Relaxed point defects in PtSn3Pb2O12 (P2/c)

Each is one defect in a periodic cell, named by the atoms that it adds and removes. Nearby atoms may have rearranged, and its site needn't be the most stable one. Unless it was free, the lattice is the bulk crystal's, which may come from another functional.

One interstitial O atom (O97Pb16Pt8Sn24, charge -1, atomic moments summing to 0.9 μB), relaxed in r2SCAN+rVV10:
145
Lattice="9.5918 -5.7454 -0.1667 9.5918 5.7454 -0.1667 -0.2781 0 15.9048" pbc="T T T"
O 17.94 -0.419 -0.122
O 13.193 -3.37 0.139
O 3.687 -0.517 0.095
O 13.212 -0.479 0.053
O 8.473 -0.488 0.155
O 8.347 -3.421 0.288
O 8.407 2.352 0.26
O 13.158 2.357 0.254
Pb 11.928 -1.828 1.098
Sn 14.322 0.965 1.096
Sn 9.52 -4.788 1.174
Pb 7.171 -1.806 1.209
Sn 9.558 0.994 1.178
Pb 7.205 3.927 1.202
Pb 12.003 4.052 1.182
Sn 4.647 0.943 1.284
O 10.15 4.864 1.932
O 15.276 -0.663 1.983
O 10.926 2.206 2.029
O 6.098 -3.574 2.122
O 10.636 -3.377 2.098
O 10.542 -0.567 2.114
O 6.125 2.139 2.057
O 5.65 -0.674 2.173
O 2.681 0.487 2.163
O 17.942 0.535 2.744
O 13.211 0.568 2.843
O 13.074 -2.293 2.866
O 8.396 0.565 2.91
O 8.236 -2.228 3.035
O 8.229 3.457 3.036
O 13.106 3.538 2.981
O 4.18 0.881 3.485
Sn 11.891 -3.87 3.678
Pt 14.297 -0.905 3.707
Sn 11.921 1.927 3.748
Sn 7.115 -3.852 3.846
Pt 9.521 -0.871 3.801
Sn 7.069 1.878 3.831
Pt 9.465 4.839 3.789
Pt 4.832 -0.897 3.987
O 10.705 -2.296 4.603
O 15.459 0.482 4.613
O 10.681 3.444 4.612
O 10.659 0.548 4.693
O 5.847 3.389 4.711
O 5.856 -2.447 4.762
O 1.05 0.517 4.817
O 6.055 0.401 4.943
O 13.325 -0.658 5.428
O 12.857 -3.619 5.504
O 8.136 2.165 5.549
O 12.911 2.151 5.496
O 8.561 5.087 5.545
O 8.145 -3.59 5.57
O 8.594 -0.703 5.552
O 3.831 -0.702 5.688
Sn 14.3 0.946 6.33
Sn 9.514 -4.791 6.418
Pb 11.833 -1.846 6.371
Sn 9.5 0.953 6.417
Pb 11.841 3.907 6.38
Pb 7.045 -1.825 6.474
Sn 4.693 0.97 6.53
Pb 7.052 3.903 6.453
O 10.648 -3.43 7.341
O 10.663 2.31 7.323
O 5.878 -3.451 7.409
O 15.391 -0.513 7.373
O 5.875 2.315 7.411
O 10.612 -0.488 7.476
O 1.016 -0.495 7.63
O 5.815 -0.494 7.588
O 17.946 0.52 7.93
O 13.156 0.524 8.012
O 13.015 -2.29 8.144
O 8.354 0.527 8.093
O 13.012 3.453 8.148
O 8.213 -2.284 8.241
O 3.551 0.525 8.2
O 8.222 3.454 8.226
Sn 14.215 -0.958 9.034
Pb 11.849 -3.911 9.076
Sn 9.42 -0.952 9.117
Pb 11.853 1.823 9.068
Sn 9.418 4.788 9.116
Pb 7.057 -3.923 9.156
Sn 4.623 -0.965 9.209
Pb 7.063 1.828 9.16
O 10.753 -2.188 9.992
O 15.212 0.605 9.984
O 10.755 3.553 9.986
O 10.415 -5.137 10.054
O 5.957 -2.204 10.082
O 5.617 0.617 10.129
O 10.407 0.619 10.063
O 5.961 3.556 10.073
O 17.857 -0.561 10.683
O 12.995 -3.452 10.845
O 8.263 -0.553 10.848
O 13.054 -0.554 10.763
O 12.995 2.284 10.839
O 8.208 -3.463 10.926
O 3.47 -0.561 10.932
O 8.203 2.295 10.932
Pt 9.392 -4.881 11.745
Sn 11.777 -1.91 11.711
Pt 14.176 0.869 11.67
Sn 11.78 3.821 11.709
Sn 6.998 -1.927 11.79
Pt 4.595 0.876 11.816
Pt 9.384 0.876 11.755
Sn 6.982 3.834 11.797
O 10.585 -3.473 12.559
O 10.486 -0.568 12.641
O 15.288 -0.559 12.571
O 5.782 2.285 12.641
O 10.583 2.283 12.583
O 5.789 -3.472 12.653
O 5.727 -0.55 12.704
O 0.916 -0.56 12.819
O 13.115 0.612 13.342
O 8.363 -5.131 13.424
O 12.808 -2.189 13.418
O 8.349 0.63 13.442
O 12.845 3.547 13.398
O 8.015 -2.185 13.512
O 3.585 0.624 13.501
O 8.021 3.546 13.503
Pb 11.726 -3.932 14.334
Sn 14.117 -0.941 14.306
Pb 6.929 -3.929 14.439
Sn 4.595 -0.948 14.426
Sn 9.339 -0.93 14.379
Pb 6.898 1.839 14.444
Pb 11.737 1.881 14.389
Sn 9.339 4.791 14.388
O 10.527 -2.291 15.229
O 5.766 -2.287 15.335
O 15.152 0.567 15.302
O 5.762 3.494 15.331
O 10.576 3.509 15.286
O 10.416 0.548 15.397
O 5.63 0.531 15.507
O 0.812 0.543 15.581

One interstitial Pb atom (O96Pb17Pt8Sn24, charge +4), loosely relaxed in r2SCAN+rVV10:
145
Lattice="9.5918 -5.7454 -0.1667 9.5918 5.7454 -0.1667 -0.2781 0 15.9048" pbc="T T T"
O 18.077 -0.618 -0.042
O 13.346 -0.567 0.129
O 13.122 -3.507 0.227
O 3.698 -0.61 0.179
O 8.557 -0.577 0.155
O 13.109 2.282 0.179
O 8.328 -3.529 0.275
O 8.195 2.211 0.353
Sn 9.565 -4.888 1.02
Pb 11.909 -1.796 1.029
Sn 14.374 1.025 1.033
Pb 7.221 -1.843 1.142
Sn 4.784 0.849 1.106
Sn 9.604 0.999 1.081
Pb 7.073 3.941 1.145
Pb 11.933 3.923 1.087
O 10.888 -3.573 1.885
O 6.102 -3.463 2.119
O 10.605 -0.491 2.148
O 15.473 -0.413 2.106
O 10.85 2.259 2.051
O 5.811 -0.613 2.177
O 10.526 5.152 2.162
O 5.847 2.22 2.312
O 8.337 0.606 2.76
O 13.272 0.769 2.821
O 13.061 -1.961 2.879
O 3.641 0.562 2.912
O 8.269 3.53 2.915
O 13.135 3.518 2.877
O 8.534 -5 3.004
O 8.442 -2.245 3.03
Pt 14.322 -0.641 3.717
Pb 10.188 -3.585 3.816
Pt 9.473 -0.644 3.791
Sn 7.321 1.967 3.82
Sn 11.91 2.018 3.763
Sn 6.991 -3.76 3.878
Pt 4.74 -0.852 3.851
Sn 4.305 2.217 3.882
Pt 9.47 4.861 3.852
O 5.805 3.509 4.649
O 10.8 -1.836 4.653
O 15.449 0.649 4.72
O 5.704 0.789 4.69
O 10.502 0.799 4.673
O 10.657 3.48 4.665
O 5.962 -2.202 4.752
O 1.01 0.402 5.034
O 17.953 -0.611 5.336
O 8.371 -3.515 5.435
O 13.196 -0.468 5.358
O 8.329 -0.4 5.406
O 12.975 -3.547 5.481
O 12.955 2.268 5.476
O 3.714 -0.605 5.56
O 8.14 2.289 5.592
Sn 14.216 1.01 6.426
Pb 11.859 3.929 6.44
Pb 7.135 -1.798 6.541
Pb 11.95 -1.804 6.501
Sn 9.457 1.007 6.491
Sn 9.391 -4.902 6.607
Pb 7.005 3.894 6.57
Sn 4.616 0.882 6.669
O 10.735 -3.544 7.243
O 6.011 -3.521 7.35
O 15.236 -0.586 7.345
O 10.474 -0.59 7.386
O 5.885 2.217 7.408
O 10.705 2.273 7.352
O 10.486 5.121 7.524
O 5.734 -0.587 7.567
O 13.027 0.394 8.005
O 17.782 0.358 7.984
O 8.258 0.41 8.072
O 13.092 3.312 8.126
O 8.304 -2.421 8.213
O 13.065 -2.43 8.183
O 3.409 0.359 8.205
O 8.227 3.317 8.252
Pb 11.791 -3.991 9.111
Sn 9.401 -1.001 9.13
Sn 14.176 -1.015 9.084
Pb 11.845 1.778 9.113
Pb 7.033 -3.958 9.213
Pb 7.038 1.743 9.207
Sn 9.351 4.666 9.204
Sn 4.578 -1.048 9.253
O 15.106 0.622 9.938
O 10.291 -5.154 10.023
O 10.77 -2.209 9.967
O 10.333 0.611 10.021
O 10.775 3.514 9.995
O 5.992 -2.21 10.064
O 5.507 0.604 10.099
O 5.966 3.529 10.062
O 17.808 -0.593 10.729
O 8.235 -0.576 10.845
O 13.03 -0.59 10.792
O 12.964 -3.509 10.857
O 12.99 2.256 10.863
O 8.193 -3.489 10.953
O 3.434 -0.597 10.955
O 8.184 2.258 10.951
Sn 11.767 -1.963 11.713
Pt 9.37 0.839 11.748
Pt 14.163 0.839 11.677
Sn 11.767 3.784 11.716
Pt 9.365 -4.912 11.762
Sn 6.99 -1.945 11.797
Pt 4.563 0.83 11.835
Sn 6.941 3.787 11.802
O 5.751 -3.483 12.64
O 10.562 -3.507 12.564
O 10.504 -0.59 12.629
O 15.296 -0.579 12.578
O 5.739 2.247 12.649
O 10.543 2.254 12.567
O 5.712 -0.59 12.71
O 0.904 -0.601 12.798
O 13.205 0.616 13.406
O 12.757 3.518 13.439
O 8.424 -5.143 13.498
O 7.975 -2.217 13.527
O 12.77 -2.209 13.45
O 8.415 0.609 13.479
O 7.946 3.521 13.53
O 3.618 0.58 13.562
Pb 11.726 -3.984 14.318
Sn 9.36 -1.019 14.339
Sn 14.133 -0.999 14.293
Pb 11.695 1.781 14.315
Sn 9.359 4.69 14.331
Pb 6.897 -3.986 14.386
Sn 4.576 -1.065 14.411
Pb 6.905 1.773 14.39
O 10.493 -2.404 15.238
O 10.432 3.304 15.302
O 5.713 -2.411 15.357
O 10.506 0.4 15.41
O 15.28 0.417 15.351
O 5.647 3.333 15.374
O 0.918 0.355 15.55
O 5.716 0.379 15.461

One interstitial Pb atom (O96Pb17Pt8Sn24, charge +2), loosely relaxed in r2SCAN+rVV10:
145
Lattice="9.5918 -5.7454 -0.1667 9.5918 5.7454 -0.1667 -0.2781 0 15.9048" pbc="T T T"
O 13.263 -0.25 -0.207
O 8.398 5.029 0.03
O 13.104 -3.565 0.191
O 13.216 2.356 0.185
O 8.554 -0.733 0.254
O 3.752 -0.595 0.253
O 8.246 2.19 0.279
O 8.383 -3.614 0.403
Sn 14.385 1.001 1.042
Pb 6.835 -1.776 1.13
Pb 12.024 3.876 1.137
Sn 9.451 -5.213 1.176
Pb 9.855 -2.281 1.18
Pb 12.693 -1.69 1.197
Sn 9.547 1.028 1.198
Pb 7.126 3.817 1.215
Sn 4.725 0.91 1.277
O 15.054 -0.817 1.882
O 10.97 2.127 2.045
O 10.792 -3.916 2.106
O 6.108 -3.567 2.144
O 10.424 4.821 2.127
O 10.59 -0.578 2.199
O 6.024 2.167 2.167
O 5.769 -0.525 2.342
O 17.874 0.433 2.745
O 13.203 0.539 2.812
O 8.368 -2.207 2.877
O 8.417 0.627 2.941
O 13.16 3.439 2.929
O 3.528 0.497 3.008
O 8.276 3.412 3.008
O 13.204 -2.413 3.133
Pt 14.327 -0.876 3.773
Sn 11.942 1.912 3.795
Sn 11.892 -3.903 3.858
Sn 7.144 -3.822 3.872
Pt 4.691 -0.868 3.949
Pt 9.514 -0.791 3.857
Sn 7.069 1.906 3.903
Pt 9.459 4.796 3.862
O 10.707 -2.263 4.608
O 15.419 0.612 4.591
O 5.97 -2.246 4.695
O 10.687 3.42 4.657
O 5.795 0.571 4.839
O 10.663 0.558 4.773
O 5.919 3.475 4.757
O 1.006 0.497 4.897
O 18.035 -0.58 5.351
O 8.208 -3.5 5.531
O 13.356 -0.609 5.461
O 8.457 -0.545 5.51
O 12.961 2.209 5.498
O 12.9 -3.576 5.561
O 3.659 -0.597 5.61
O 8.138 2.211 5.59
Pb 11.845 -1.802 6.404
Sn 14.309 0.99 6.368
Pb 11.839 3.919 6.425
Sn 9.476 -4.779 6.456
Pb 7.067 -1.799 6.511
Sn 9.471 0.993 6.479
Pb 7.058 3.917 6.532
Sn 4.672 0.962 6.577
O 10.663 -3.427 7.321
O 10.672 2.318 7.347
O 5.924 -3.431 7.394
O 15.39 -0.483 7.383
O 5.865 2.311 7.437
O 10.565 -0.495 7.466
O 0.968 -0.509 7.629
O 5.76 -0.508 7.564
O 17.915 0.498 7.935
O 13.122 0.502 7.996
O 13.021 -2.299 8.148
O 8.308 0.49 8.111
O 13.046 3.418 8.147
O 8.258 -2.31 8.237
O 3.504 0.486 8.212
O 8.238 3.423 8.258
Sn 14.219 -0.958 9.02
Pb 11.839 -3.903 9.071
Sn 9.424 -0.958 9.134
Pb 11.862 1.816 9.069
Sn 9.422 4.78 9.127
Pb 7.081 -3.91 9.165
Sn 4.604 -0.973 9.227
Pb 7.039 1.81 9.169
O 15.211 0.631 9.925
O 10.395 -5.115 10.041
O 10.769 -2.174 10.004
O 10.399 0.639 10.049
O 10.771 3.556 9.981
O 5.985 -2.178 10.062
O 5.581 0.617 10.143
O 5.961 3.56 10.063
O 17.884 -0.549 10.694
O 13.088 -0.535 10.753
O 13.008 2.299 10.828
O 12.99 -3.46 10.85
O 8.273 -0.53 10.854
O 8.198 2.299 10.92
O 8.209 -3.452 10.954
O 3.48 -0.565 10.968
Pt 14.211 0.911 11.613
Pt 9.414 -4.862 11.743
Sn 11.831 -1.901 11.695
Pt 9.39 0.914 11.73
Sn 11.792 3.812 11.691
Sn 6.999 -1.889 11.773
Pt 4.588 0.887 11.832
Sn 7.01 3.84 11.751
O 10.57 -3.429 12.549
O 15.386 -0.484 12.52
O 5.776 -3.415 12.609
O 10.56 -0.493 12.608
O 5.743 2.333 12.618
O 10.556 2.32 12.582
O 5.738 -0.522 12.733
O 0.973 -0.532 12.804
O 13.239 0.69 13.309
O 12.788 -2.145 13.45
O 8.348 0.67 13.426
O 12.766 3.584 13.441
O 8.494 -5.108 13.487
O 7.994 -2.163 13.531
O 7.966 3.549 13.502
O 3.7 0.722 13.612
Sn 9.374 -0.886 14.24
Sn 14.222 -0.92 14.182
Pb 6.948 -3.981 14.319
Pb 11.664 -3.971 14.306
Pb 11.74 1.779 14.345
Sn 9.409 4.68 14.308
Sn 4.552 -0.969 14.411
Pb 6.82 1.81 14.382
O 5.707 -2.409 15.244
O 10.528 -2.265 15.187
O 15.34 0.495 15.33
O 10.52 3.349 15.31
O 10.354 0.516 15.417
O 5.621 3.393 15.365
O 0.849 0.386 15.62
O 5.741 0.356 15.587

One interstitial Pt atom (O96Pb16Pt9Sn24, charge +4), loosely relaxed in r2SCAN+rVV10:
145
Lattice="9.5918 -5.7454 -0.1667 9.5918 5.7454 -0.1667 -0.2781 0 15.9048" pbc="T T T"
O 18.076 -0.574 -0.051
O 13.353 -0.586 0.101
O 3.779 -0.569 0.231
O 8.573 -0.552 0.198
O 13.147 2.258 0.182
O 13.013 -3.551 0.339
O 8.353 -3.495 0.334
O 8.32 2.295 0.268
Sn 9.593 -4.873 1.023
Pb 7.186 -1.812 1.117
Pb 11.933 -1.75 1.084
Sn 14.349 0.946 1.058
Sn 9.594 1.035 1.12
Pb 12.014 3.924 1.085
Sn 4.86 0.948 1.165
Pb 7.135 3.914 1.174
O 10.892 2.277 2.042
O 6.059 -3.479 2.086
O 15.448 -0.494 2.146
O 10.533 5.152 2.102
O 5.882 -0.576 2.233
O 10.633 -0.45 2.167
O 6.05 2.247 2.153
O 10.805 -3.582 2.253
O 13.142 -2.227 2.839
O 13.254 0.63 2.846
O 3.667 0.467 2.857
O 8.418 0.729 2.869
O 13.178 3.473 2.87
O 8.4 -5.003 2.981
O 8.299 3.557 3.004
O 8.354 -2.106 3.057
Sn 12.347 -3.868 3.721
Pt 14.292 -0.856 3.75
Sn 11.934 1.987 3.747
Pt 9.522 -3.533 3.807
Pt 9.523 -0.613 3.807
Pt 9.522 4.907 3.807
Sn 6.696 -3.87 3.894
Pt 4.752 -0.857 3.865
Sn 7.11 1.987 3.869
O 10.643 -5.002 4.634
O 10.691 -2.108 4.557
O 10.746 3.557 4.611
O 10.627 0.729 4.746
O 5.865 3.472 4.745
O 5.902 -2.228 4.775
O 15.377 0.466 4.76
O 5.792 0.628 4.77
O 8.238 -3.582 5.361
O 13.161 -0.576 5.381
O 8.413 -0.453 5.448
O 12.985 -3.479 5.53
O 3.597 -0.495 5.469
O 12.994 2.247 5.462
O 8.511 5.152 5.513
O 8.152 2.276 5.574
Pb 11.909 3.914 6.442
Pb 7.11 -1.75 6.531
Pb 11.858 -1.813 6.499
Sn 14.183 0.948 6.451
Sn 9.45 1.035 6.495
Pb 7.029 3.924 6.53
Sn 9.45 -4.872 6.591
Sn 4.695 0.946 6.557
O 6.03 -3.551 7.276
O 10.691 -3.496 7.281
O 10.723 2.295 7.347
O 10.472 -0.552 7.418
O 15.264 -0.57 7.384
O 5.897 2.258 7.433
O 5.691 -0.586 7.514
O 0.967 -0.574 7.666
O 13.016 0.408 8.033
O 17.827 0.407 7.96
O 8.253 0.43 8.086
O 13.114 3.334 8.136
O 8.288 -2.394 8.187
O 13.035 -2.391 8.184
O 3.472 0.428 8.153
O 8.251 3.368 8.231
Pb 11.85 -3.978 9.119
Sn 9.392 -0.994 9.145
Sn 14.176 -1.014 9.092
Pb 11.843 1.802 9.132
Pb 7.02 -3.936 9.184
Sn 4.587 -0.989 9.239
Pb 7.051 1.793 9.202
Sn 9.383 4.714 9.18
O 15.116 0.635 9.936
O 10.324 -5.121 10.023
O 5.998 -2.176 10.05
O 10.772 -2.201 9.974
O 10.338 0.624 10.03
O 10.793 3.553 9.994
O 5.535 0.63 10.111
O 5.98 3.55 10.075
O 17.839 -0.565 10.715
O 13.038 -0.568 10.802
O 8.197 -3.472 10.935
O 12.991 -3.471 10.876
O 8.249 -0.568 10.865
O 13.002 2.28 10.872
O 3.444 -0.556 10.952
O 8.205 2.277 10.95
Sn 11.768 -1.938 11.718
Pt 14.179 0.861 11.678
Sn 11.787 3.816 11.724
Pt 9.382 -4.882 11.76
Sn 6.997 -1.938 11.803
Pt 4.587 0.861 11.842
Pt 9.382 0.855 11.76
Sn 6.979 3.816 11.797
O 5.775 -3.471 12.644
O 10.568 -3.472 12.585
O 15.321 -0.556 12.569
O 5.764 2.28 12.648
O 10.561 2.277 12.57
O 5.727 -0.568 12.719
O 10.515 -0.568 12.655
O 0.926 -0.565 12.805
O 13.231 0.63 13.41
O 12.786 3.55 13.445
O 8.441 -5.122 13.497
O 7.994 -2.2 13.546
O 12.767 -2.175 13.471
O 8.428 0.625 13.491
O 7.973 3.552 13.527
O 3.65 0.635 13.584
Pb 11.746 -3.936 14.337
Sn 14.178 -0.989 14.281
Pb 11.715 1.793 14.318
Sn 9.382 4.714 14.34
Pb 6.916 -3.977 14.402
Sn 4.589 -1.014 14.429
Sn 9.373 -0.993 14.375
Pb 6.922 1.802 14.388
O 5.73 -2.39 15.337
O 10.477 -2.394 15.332
O 10.514 3.368 15.288
O 10.513 0.43 15.434
O 15.294 0.428 15.367
O 5.652 3.334 15.384
O 5.75 0.408 15.488
O 0.938 0.407 15.559

One interstitial Pt atom (O96Pb16Pt9Sn24, charge +2), loosely relaxed in r2SCAN+rVV10:
145
Lattice="9.5918 -5.7454 -0.1667 9.5918 5.7454 -0.1667 -0.2781 0 15.9048" pbc="T T T"
O 13.332 -0.353 -0.144
O 18.118 -0.574 -0.037
O 3.781 -0.693 0.238
O 13.088 2.283 0.184
O 8.36 -3.496 0.259
O 8.576 -0.66 0.264
O 3.635 1.961 0.275
O 8.275 2.223 0.276
Pt 10.793 -1.658 0.878
Sn 14.371 1.043 1.038
Sn 9.547 -4.818 1.142
Pb 13.309 -2 1.102
Pb 11.931 3.926 1.112
Pb 7.172 -1.916 1.205
Pb 7.249 3.918 1.197
Sn 4.859 0.723 1.256
Sn 9.481 1.004 1.274
O 10.831 -3.425 1.939
O 15.117 -0.784 1.927
O 6.125 -3.603 2.149
O 5.984 2.205 2.11
O 10.842 2.249 2.053
O 5.83 -0.686 2.3
O 0.972 -0.547 2.313
O 10.64 -0.432 2.381
O 17.93 0.551 2.706
O 13.245 0.63 2.821
O 13.106 3.474 2.887
O 8.328 -2.258 3.011
O 3.579 0.585 2.961
O 8.337 0.619 2.97
O 8.292 3.469 2.993
O 13.164 -2.266 3.134
Sn 11.856 -3.793 3.742
Pt 14.337 -0.794 3.794
Sn 11.899 1.931 3.76
Pt 9.485 4.904 3.795
Sn 7.144 -3.772 3.894
Pt 4.679 -0.861 3.921
Pt 9.466 -0.804 3.883
Sn 7.03 1.953 3.881
O 10.671 -2.238 4.631
O 15.446 0.636 4.644
O 10.687 3.496 4.61
O 5.877 -2.261 4.74
O 0.984 0.615 4.82
O 5.778 0.592 4.807
O 10.606 0.604 4.768
O 5.898 3.518 4.753
O 18.059 -0.566 5.314
O 12.859 -3.537 5.492
O 13.327 -0.555 5.459
O 12.916 2.221 5.481
O 8.143 -3.502 5.608
O 3.63 -0.555 5.572
O 8.415 -0.559 5.565
O 8.111 2.237 5.57
Sn 9.478 -4.754 6.44
Pb 11.823 -1.784 6.398
Sn 14.276 1.032 6.376
Pb 11.823 3.931 6.387
Pb 7.017 -1.779 6.524
Sn 4.633 1.008 6.532
Sn 9.435 1.005 6.469
Pb 7.063 3.961 6.517
O 10.643 -3.402 7.337
O 10.628 2.348 7.342
O 5.857 -3.385 7.435
O 15.372 -0.454 7.384
O 5.846 2.342 7.406
O 5.725 -0.46 7.549
O 10.553 -0.467 7.473
O 0.962 -0.489 7.605
O 17.904 0.5 7.917
O 13.108 0.536 8.016
O 13.008 -2.277 8.135
O 8.299 0.523 8.131
O 12.987 3.459 8.143
O 3.49 0.535 8.197
O 8.212 -2.282 8.262
O 8.212 3.445 8.259
Sn 14.203 -0.943 9.018
Pb 7.061 -3.92 9.144
Pb 11.825 -3.877 9.08
Sn 9.406 -0.945 9.136
Pb 11.813 1.837 9.061
Sn 9.419 4.79 9.11
Sn 4.576 -0.946 9.198
Pb 7.005 1.832 9.154
O 15.198 0.63 9.943
O 10.375 -5.109 10.027
O 5.929 -2.188 10.036
O 10.768 -2.151 10.005
O 10.741 3.561 10.009
O 5.578 0.615 10.142
O 10.376 0.635 10.074
O 5.937 3.56 10.072
O 17.87 -0.566 10.687
O 13.069 -0.535 10.757
O 12.974 2.294 10.829
O 8.178 -3.471 10.934
O 12.986 -3.459 10.858
O 8.267 -0.551 10.879
O 8.167 2.274 10.944
O 3.469 -0.56 10.961
Pt 14.184 0.915 11.619
Pt 9.391 -4.872 11.729
Sn 6.953 -1.911 11.726
Sn 11.82 -1.894 11.71
Sn 11.792 3.819 11.706
Pt 4.584 0.874 11.836
Pt 9.379 0.893 11.766
Sn 7.009 3.83 11.755
O 10.576 -3.448 12.489
O 15.374 -0.484 12.5
O 5.746 -3.418 12.626
O 5.743 2.321 12.641
O 10.544 2.296 12.592
O 5.737 -0.534 12.721
O 10.539 -0.505 12.662
O 0.951 -0.535 12.812
O 13.215 0.678 13.329
O 8.482 -5.078 13.492
O 12.812 -2.161 13.458
O 7.904 -2.142 13.485
O 12.754 3.551 13.452
O 3.684 0.64 13.594
O 8.473 0.745 13.555
O 7.911 3.604 13.557
Pb 11.672 -4.031 14.226
Sn 14.244 -0.903 14.163
Sn 9.29 -0.982 14.268
Pb 11.683 1.738 14.348
Sn 9.384 4.731 14.347
Pb 6.935 -3.943 14.361
Sn 4.595 -1.053 14.42
Pb 6.822 1.82 14.402
O 10.379 -2.527 15.004
O 15.342 0.481 15.329
O 10.448 3.301 15.292
O 5.709 -2.422 15.372
O 5.608 3.435 15.444
O 5.777 0.338 15.511
O 10.471 0.189 15.628
O 0.934 0.372 15.616

One interstitial Pt atom (O96Pb16Pt9Sn24, charge +3, atomic moments summing to 0.9 μB), loosely relaxed in r2SCAN+rVV10:
145
Lattice="9.5918 -5.7454 -0.1667 9.5918 5.7454 -0.1667 -0.2781 0 15.9048" pbc="T T T"
O 18.12 -0.552 -0.05
O 13.327 -0.391 -0.103
O 3.787 -0.726 0.236
O 8.541 -0.612 0.248
O 13.075 2.267 0.178
O 8.388 -3.477 0.252
O 3.581 1.912 0.302
O 8.248 2.244 0.271
Pt 10.871 -1.672 0.885
Sn 14.361 1.047 1.048
Sn 9.561 -4.813 1.137
Pb 13.498 -2.068 1.088
Pb 11.926 3.908 1.107
Pb 7.188 -1.92 1.201
Sn 9.46 1.022 1.244
Pb 7.276 3.95 1.199
Sn 4.858 0.684 1.25
O 10.858 -3.43 1.931
O 15.153 -0.756 1.959
O 5.947 2.218 2.1
O 10.841 2.215 2.055
O 6.132 -3.601 2.151
O 5.862 -0.684 2.309
O 0.977 -0.552 2.307
O 10.598 -0.52 2.365
O 17.939 0.553 2.698
O 13.22 0.629 2.826
O 13.11 3.476 2.883
O 8.339 -2.252 3.027
O 3.595 0.582 2.963
O 8.362 0.628 2.96
O 8.297 3.466 2.989
O 13.103 -2.203 3.103
Sn 11.876 -3.802 3.737
Pt 14.322 -0.782 3.801
Sn 11.905 1.955 3.775
Pt 9.491 4.908 3.794
Sn 7.144 -3.788 3.9
Pt 4.692 -0.861 3.92
Pt 9.485 -0.817 3.884
Sn 7.025 1.96 3.872
O 10.682 -2.23 4.631
O 10.69 3.504 4.617
O 5.894 -2.254 4.735
O 15.44 0.635 4.656
O 5.892 3.524 4.745
O 0.984 0.624 4.813
O 5.791 0.588 4.803
O 10.604 0.612 4.759
O 18.05 -0.555 5.302
O 13.29 -0.532 5.448
O 12.879 -3.521 5.477
O 8.423 -0.562 5.515
O 12.931 2.241 5.485
O 8.157 -3.492 5.601
O 3.623 -0.54 5.555
O 8.108 2.238 5.559
Sn 9.477 -4.757 6.442
Pb 11.837 -1.792 6.416
Sn 14.265 1.028 6.389
Pb 11.833 3.941 6.397
Pb 7.021 -1.79 6.529
Sn 4.637 1.007 6.53
Sn 9.435 1.02 6.466
Pb 7.061 3.964 6.514
O 10.657 -3.413 7.331
O 10.642 2.342 7.336
O 5.865 -3.399 7.435
O 10.529 -0.482 7.448
O 15.351 -0.47 7.38
O 5.853 2.337 7.4
O 5.722 -0.472 7.536
O 0.954 -0.494 7.603
O 17.892 0.491 7.911
O 13.089 0.52 8.02
O 13.017 -2.291 8.146
O 8.286 0.51 8.109
O 12.998 3.451 8.145
O 3.486 0.525 8.187
O 8.219 3.436 8.249
O 8.222 -2.293 8.253
Sn 14.199 -0.944 9.03
Pb 7.061 -3.923 9.149
Pb 11.828 -3.886 9.086
Sn 9.403 -0.945 9.133
Pb 11.814 1.84 9.068
Sn 9.413 4.79 9.111
Sn 4.582 -0.947 9.197
Pb 7.01 1.833 9.152
O 15.185 0.637 9.946
O 10.363 -5.103 10.025
O 5.94 -2.183 10.035
O 10.768 -2.147 10.005
O 10.742 3.566 10.005
O 5.571 0.626 10.134
O 10.36 0.643 10.066
O 5.94 3.563 10.073
O 17.866 -0.561 10.691
O 13.065 -0.533 10.77
O 12.973 2.298 10.833
O 8.178 -3.469 10.936
O 12.975 -3.462 10.871
O 8.264 -0.547 10.877
O 8.163 2.277 10.947
O 3.47 -0.556 10.958
Pt 14.181 0.919 11.625
Pt 9.385 -4.869 11.732
Sn 6.959 -1.911 11.729
Sn 11.81 -1.889 11.715
Sn 11.792 3.825 11.701
Pt 4.584 0.875 11.835
Pt 9.374 0.897 11.767
Sn 7.002 3.834 11.758
O 10.558 -3.438 12.507
O 15.365 -0.483 12.508
O 5.744 -3.412 12.632
O 5.73 2.328 12.645
O 10.533 2.306 12.587
O 5.744 -0.531 12.719
O 10.534 -0.497 12.676
O 0.949 -0.53 12.811
O 13.214 0.686 13.342
O 8.476 -5.079 13.492
O 12.796 -2.165 13.473
O 7.915 -2.144 13.493
O 12.742 3.551 13.452
O 3.687 0.629 13.59
O 8.481 0.765 13.565
O 7.885 3.612 13.571
Pb 11.672 -4.05 14.212
Sn 14.23 -0.896 14.168
Sn 9.278 -0.963 14.285
Pb 11.67 1.743 14.336
Sn 9.381 4.727 14.337
Pb 6.931 -3.947 14.365
Sn 4.599 -1.069 14.409
Pb 6.808 1.816 14.397
O 10.409 -2.493 15.041
O 15.333 0.48 15.341
O 10.426 3.289 15.298
O 5.714 -2.427 15.377
O 5.759 0.341 15.5
O 5.568 3.441 15.485
O 0.935 0.37 15.605
O 10.487 0.179 15.656
